Relaxed structures: HfN

Biaxial strain was applied to HfN in the (0001) plane. Positive strain is tensile. The atoms and the rest of the lattice relaxed, so that the only stress is the imposed one.

HfN (P-62m), relaxed in SOGGA (VASP):
{"group": "P-62m", "cell": {"a": 5.341, "c": 3.002}, "sites": [["Hf", "1a", 0, 0, 0], ["Hf", "2d", "1/3", "2/3", 0.5], ["N", "3f", 0, 0.4053, 0]]}

HfN (P-62m), relaxed in AM05 (SIESTA):
{"group": "P-62m", "cell": {"a": 5.362, "c": 3.009}, "sites": [["Hf", "1a", 0, 0, 0], ["Hf", "2d", "1/3", "2/3", 0.5], ["N", "3f", 0, 0.4039, 0]]}

HfN (P-62m), -3% biaxial strain in the (0001) plane, relaxed in r2SCAN (VASP):
{"group": "P-62m", "cell": {"a": 5.217, "c": 3.071}, "sites": [["Hf", "1a", 0, 0, 0], ["Hf", "2d", "1/3", "2/3", 0.5], ["N", "3f", 0, 0.4128, 0]]}

HfN (P-62m), -3% biaxial strain in the (0001) plane, relaxed in PBEsol (Quantum ESPRESSO):
{"group": "P-62m", "cell": {"a": 5.202, "c": 3.057}, "sites": [["Hf", "1a", 0, 0, 0], ["Hf", "2d", "1/3", "2/3", 0.5], ["N", "3f", 0, 0.4123, 0]]}

HfN (P-62m), -3% biaxial strain in the (0001) plane, relaxed in SOGGA (VASP):
{"group": "P-62m", "cell": {"a": 5.18, "c": 3.054}, "sites": [["Hf", "1a", 0, 0, 0], ["Hf", "2d", "1/3", "2/3", 0.5], ["N", "3f", 0, 0.4145, 0]]}

HfN (P-62m), -1.5% biaxial strain in the (0001) plane, relaxed in r2SCAN (VASP):
{"group": "P-62m", "cell": {"a": 5.298, "c": 3.047}, "sites": [["Hf", "1a", 0, 0, 0], ["Hf", "2d", "1/3", "2/3", 0.5], ["N", "3f", 0, 0.4082, 0]]}

HfN (P-62m), -1.5% biaxial strain in the (0001) plane, relaxed in PBEsol (Quantum ESPRESSO):
{"group": "P-62m", "cell": {"a": 5.283, "c": 3.031}, "sites": [["Hf", "1a", 0, 0, 0], ["Hf", "2d", "1/3", "2/3", 0.5], ["N", "3f", 0, 0.4077, 0]]}

HfN (P-62m), -1.5% biaxial strain in the (0001) plane, relaxed in SOGGA (VASP):
{"group": "P-62m", "cell": {"a": 5.26, "c": 3.026}, "sites": [["Hf", "1a", 0, 0, 0], ["Hf", "2d", "1/3", "2/3", 0.5], ["N", "3f", 0, 0.4092, 0]]}

HfN (P-62m), +1.5% biaxial strain in the (0001) plane, relaxed in r2SCAN (VASP):
{"group": "P-62m", "cell": {"a": 5.459, "c": 3.004}, "sites": [["Hf", "1a", 0, 0, 0], ["Hf", "2d", "1/3", "2/3", 0.5], ["N", "3f", 0, 0.4019, 0]]}

HfN (P-62m), +1.5% biaxial strain in the (0001) plane, relaxed in PBEsol (Quantum ESPRESSO):
{"group": "P-62m", "cell": {"a": 5.444, "c": 2.983}, "sites": [["Hf", "1a", 0, 0, 0], ["Hf", "2d", "1/3", "2/3", 0.5], ["N", "3f", 0, 0.4001, 0]]}

HfN (P-62m), +1.5% biaxial strain in the (0001) plane, relaxed in SOGGA (VASP):
{"group": "P-62m", "cell": {"a": 5.421, "c": 2.977}, "sites": [["Hf", "1a", 0, 0, 0], ["Hf", "2d", "1/3", "2/3", 0.5], ["N", "3f", 0, 0.4013, 0]]}

HfN (P-62m), +3% biaxial strain in the (0001) plane, relaxed in r2SCAN (VASP):
{"group": "P-62m", "cell": {"a": 5.54, "c": 2.983}, "sites": [["Hf", "1a", 0, 0, 0], ["Hf", "2d", "1/3", "2/3", 0.5], ["N", "3f", 0, 0.399, 0]]}

HfN (P-62m), +3% biaxial strain in the (0001) plane, relaxed in PBEsol (Quantum ESPRESSO):
{"group": "P-62m", "cell": {"a": 5.524, "c": 2.964}, "sites": [["Hf", "1a", 0, 0, 0], ["Hf", "2d", "1/3", "2/3", 0.5], ["N", "3f", 0, 0.3974, 0]]}

HfN (P-62m), +3% biaxial strain in the (0001) plane, relaxed in SOGGA (VASP):
{"group": "P-62m", "cell": {"a": 5.501, "c": 2.958}, "sites": [["Hf", "1a", 0, 0, 0], ["Hf", "2d", "1/3", "2/3", 0.5], ["N", "3f", 0, 0.3983, 0]]}

HfN (P-62m), +3% biaxial strain in the (0001) plane, relaxed in AM05 (SIESTA):
{"group": "P-62m", "cell": {"a": 5.525, "c": 2.966}, "sites": [["Hf", "1a", 0, 0, 0], ["Hf", "2d", "1/3", "2/3", 0.5], ["N", "3f", 0, 0.397, 0]]}

HfN (P-62m), +3% biaxial strain in the (0001) plane, other dimensions held, relaxed in r2SCAN (VASP):
{"group": "P-62m", "cell": {"a": 5.54, "c": 3.025}, "sites": [["Hf", "1a", 0, 0, 0], ["Hf", "2d", "1/3", "2/3", 0.5], ["N", "3f", 0, 0.4001, 0]]}

HfN (P-62m), +3% biaxial strain in the (0001) plane, other dimensions held, relaxed in PBEsol (Quantum ESPRESSO):
{"group": "P-62m", "cell": {"a": 5.524, "c": 3.007}, "sites": [["Hf", "1a", 0, 0, 0], ["Hf", "2d", "1/3", "2/3", 0.5], ["N", "3f", 0, 0.3983, 0]]}

HfN (P-62m), +3% biaxial strain in the (0001) plane, other dimensions held, relaxed in SOGGA (VASP):
{"group": "P-62m", "cell": {"a": 5.501, "c": 3.002}, "sites": [["Hf", "1a", 0, 0, 0], ["Hf", "2d", "1/3", "2/3", 0.5], ["N", "3f", 0, 0.3994, 0]]}
